Relaxed structures from a DFT study of gaseous Pt(CO)2(SMe2); name: dicarbonyl(dimethyl sulfide)platinum

They can include metastable forms and fragments. An ion may have rearranged or come apart. Learned potentials proposed many of the starting structures.

The neutral form of Pt(CO)2(SMe2) (4 C, 6 H, 2 O, 1 Pt and 1 S atoms, singlet), relaxed in ωB97X-D3(BJ):
14
pbc="F F F"
Pt -1.059 0.347 -1.299
C -0.419 -0.184 -3.015
O -0.081 -0.447 -4.077
C -2.334 1.716 -0.927
O -3.103 2.551 -0.78
C -0.01 0.318 1.949
S -0.194 -0.838 0.585
C 1.536 -1.214 0.279
H -1.02 0.644 2.231
H 0.577 1.193 1.639
H 0.469 -0.181 2.804
H 1.566 -1.919 -0.562
H 2.089 -0.305 0.007
H 1.983 -1.682 1.168

The cation of Pt(CO)2(SMe2) (4 C, 6 H, 2 O, 1 Pt and 1 S atoms, charge +1, doublet), relaxed in ωB97X-D3(BJ):
14
pbc="F F F"
Pt -0.936 0.69 -1.483
C -2.641 -0.217 -1.922
O -3.603 -0.755 -2.144
C 0.637 1.847 -1.415
O 1.559 2.491 -1.343
C -0.156 0.415 1.747
S -0.426 -0.709 0.376
C 1.235 -1.311 0.07
H -1.11 0.914 1.96
H 0.617 1.158 1.506
H 0.147 -0.179 2.621
H 1.198 -1.946 -0.825
H 1.938 -0.481 -0.082
H 1.543 -1.917 0.933

The anion of Pt(CO)2(SMe2) (4 C, 6 H, 2 O, 1 Pt and 1 S atoms, charge -1, doublet), relaxed in ωB97X-D3(BJ):
14
pbc="F F F"
Pt -1.254 0.624 -1.124
C 0.264 1.074 -2.152
O 1.214 1.349 -2.785
C -3.132 0.708 -1.162
O -4.301 0.773 -1.21
C 0.877 0.717 1.517
S -0.397 -0.386 0.884
C 0.69 -1.726 0.368
H 0.367 1.629 1.855
H 1.569 0.988 0.705
H 1.424 0.259 2.359
H 0.051 -2.496 -0.084
H 1.388 -1.361 -0.4
H 1.24 -2.151 1.226

The neutral form of Pt(CO)(SMe2) (3 C, 6 H, 1 O, 1 Pt and 1 S atoms, singlet), relaxed in ωB97X-D3(BJ):
12
pbc="F F F"
Pt -1.366 -0.087 1.288
C -3.076 -0.351 1.916
O -4.137 -0.515 2.304
C 0.665 1.441 -0.807
S 0.8 0.254 0.54
C 1.233 -1.226 -0.389
H 0.336 2.383 -0.372
H -0.066 1.106 -1.54
H 1.645 1.573 -1.27
H 1.28 -2.049 0.323
H 0.475 -1.441 -1.14
H 2.21 -1.086 -0.854

The cation of Pt(CO)(SMe2) (3 C, 6 H, 1 O, 1 Pt and 1 S atoms, charge +1, doublet), relaxed in ωB97X-D3(BJ):
12
pbc="F F F"
Pt -1.548 0.946 -0.382
C -2.845 1.932 -1.443
O -3.593 2.501 -2.055
C 1.524 0.607 0.74
S -0.061 -0.218 0.963
C 0.219 -1.784 0.119
H 2.276 0.042 1.292
H 1.788 0.664 -0.315
H 1.438 1.604 1.169
H 0.54 -1.621 -0.908
H -0.717 -2.342 0.145
H 0.979 -2.333 0.676
